RbYOS (Pmm2)

The formula and the starting structure were drawn at random, so another structure may well be more stable.

PBEsol: plane-wave DFT (VASP), gave the structure
HSE06@PBE: hybrid DFT (GPAW), at the PBEsol geometry
MACE-MPA-0: machine-learned potential, relaxed for itself
r2SCAN: meta-GGA DFT (VASP), relaxed for itself

The formation energy's elemental references include the S8 molecule.

The crystal is orthorhombic, Pmm2 (No. 25), with a = 3.726 Å, b = 4.335 Å, c = 6.845 Å. Its sites are O 1c (1/2, 0, 0.181); S 1b (0, 1/2, 0.816); Rb 1d (1/2, 1/2, 0.448); Y 1a (0, 0, 0.025). Rb has 2 O at 2.84 and 2 S at 3.13 Å; Y has 2 O at 2.15 and 2 S at 2.60 Å.

At 0 K, PBEsol finds almost no stiffness against one strain.

Property | Method and value
Band gap (eV) | PBEsol gives 1.41, HSE06@PBE gives 2.44, r2SCAN gives 1.81
Formation energy (eV/atom) | PBEsol gives −2.074, MACE-MPA-0 gives −2.118, r2SCAN gives −2.289
Volume per atom (Å³) | PBEsol gives 27.64, MACE-MPA-0 gives 28.43, r2SCAN gives 28.43
Mean static permittivity | PBEsol gives 7.0
Harmonic-mean electron mass (m_e) | PBEsol gives 0.446, r2SCAN gives 0.476
Mean electronic permittivity | PBEsol gives 3.60
Highest TO phonon at Γ (cm⁻¹) | PBEsol gives 424, MACE-MPA-0 gives 399

In PBEsol the gap is direct; the valence edge is mainly S p.

Computing times, on virtual CPUs of a shared server
Method | k-points | One run
PBEsol (VASP) | 8×7×5 | not given
r2SCAN (VASP) | 8×7×5 | not given
HSE06@PBE (GPAW) | 5×4×3 | 2.2 min on 2 CPUs
MACE-MPA-0 | n/a | under 1 s on 1 CPU
One run is the wall time to compute the 4-atom cell from scratch, at fixed geometry with those k-points, plus any analysis of its bands, orbitals and charges, which differs between methods.